Relaxed structures: P212121 BaGeO3(001) on P42/mnm SnO2(101)

1 cell of BaGeO3(001) on 1 of SnO2(101), with [100] along [010]; the film is strained by +3.4% and +0.5% in the plane and −1.1% along its normal. The learned potential PET-MAD placed the film on the substrate, for up to three pairs of terminations. DFT then relaxed up to 6 Å on each side of the interface, with the rest of the substrate held and the rest of the film rigid, and the same atoms of each slab alone.

The interface (6 Ba, 6 Ge, 46 O and 14 Sn atoms), relaxed in r2SCAN+rVV10:
72
Lattice="4.7519 0 0 0 5.7317 0 0 0 50.4" pbc="T T F"
O 0.876 0.989 7.283
O 1.494 3.851 7.282
Sn 2.195 2.227 8.155
Sn 0.182 5.092 8.156
O 3.286 0.513 8.854
O 3.84 3.379 8.856
O 1.455 2.027 10.037
O 0.92 4.892 10.038
Sn 2.407 0.357 10.762
Sn 4.72 3.222 10.763
O 3.825 1.568 11.583
O 3.3 4.433 11.582
O 1.452 0.232 12.611
O 0.923 3.098 12.611
Sn 0 1.436 13.423
Sn 2.376 4.302 13.423
O 3.3 2.64 14.235
O 3.828 5.506 14.235
O 0.923 1.306 15.268
O 1.452 4.172 15.268
Sn 2.376 2.51 16.08
Sn 0 5.376 16.08
O 3.3 0.848 16.892
O 3.828 3.714 16.892
O 1.452 2.38 17.925
O 0.923 5.246 17.925
Sn 2.376 0.718 18.737
Sn 0 3.584 18.737
O 3.828 1.922 19.549
O 3.3 4.788 19.549
O 1.457 0.585 20.585
O 0.929 3.464 20.577
Sn 0.031 1.824 21.391
Sn 2.373 4.635 21.393
O 3.839 0.14 22.082
O 3.318 2.994 22.223
O 0.982 1.626 23.266
O 1.502 4.519 23.282
Sn 4.674 5.665 23.873
Sn 2.474 2.805 24.159
O 3.871 4.128 24.813
O 3.439 1.176 24.893
O 1.542 3.176 26.01
Ba 3.281 5.284 26.977
Ge 0.889 2.3 27.346
O 0.989 0.578 27.44
O 3.924 2.634 27.722
O 1.539 2.951 28.91
Ge 3.288 2.98 29.372
O 3.567 4.628 29.784
Ba 1.095 0.169 30.224
O 3.572 1.78 30.574
O 1.234 4.638 32.482
Ba 3.736 2.906 32.978
O 1.274 1.678 33.601
Ge 1.591 5.723 33.764
O 3.38 5.63 34.058
O 1.004 5.202 35.39
Ge 3.966 5.109 35.685
O 3.652 3.422 35.847
Ba 1.362 2.194 36.471
O 3.609 0.461 36.968
O 1.197 3.331 38.808
Ba 3.411 5.047 39.317
O 1.112 0.544 40.007
Ge 0.811 2.254 40.093
O 3.78 2.393 40.331
O 1.405 2.785 41.706
Ge 3.211 2.793 42.023
O 3.519 4.478 42.223
Ba 1.048 0.05 42.71
O 3.529 1.499 43.085

The strained slab of P212121 BaGeO3(001) alone (6 Ba, 6 Ge and 18 O atoms), relaxed in r2SCAN+rVV10:
30
Lattice="4.7519 0 0 0 5.7317 0 0 0 30.24" pbc="T T F"
O 1.141 3.584 6.741
Ba 3.423 5.073 7.15
O 1.13 0.622 7.636
Ge 0.825 2.311 7.828
O 3.772 2.325 8.146
O 1.392 2.725 9.512
Ge 3.174 2.86 9.758
O 3.478 4.569 9.845
Ba 1.026 0.07 10.534
O 3.559 1.775 11.036
O 1.228 4.65 12.877
Ba 3.731 2.918 13.374
O 1.268 1.69 13.997
Ge 1.585 0.003 14.16
O 3.375 5.642 14.454
O 0.999 5.214 15.786
Ge 3.96 5.121 16.08
O 3.646 3.434 16.243
Ba 1.356 2.206 16.866
O 3.603 0.473 17.363
O 1.191 3.343 19.204
Ba 3.405 5.059 19.712
O 1.107 0.556 20.402
Ge 0.805 2.266 20.488
O 3.775 2.405 20.726
O 1.4 2.797 22.101
Ge 3.205 2.805 22.418
O 3.513 4.49 22.619
Ba 1.042 0.062 23.105
O 3.523 1.511 23.481
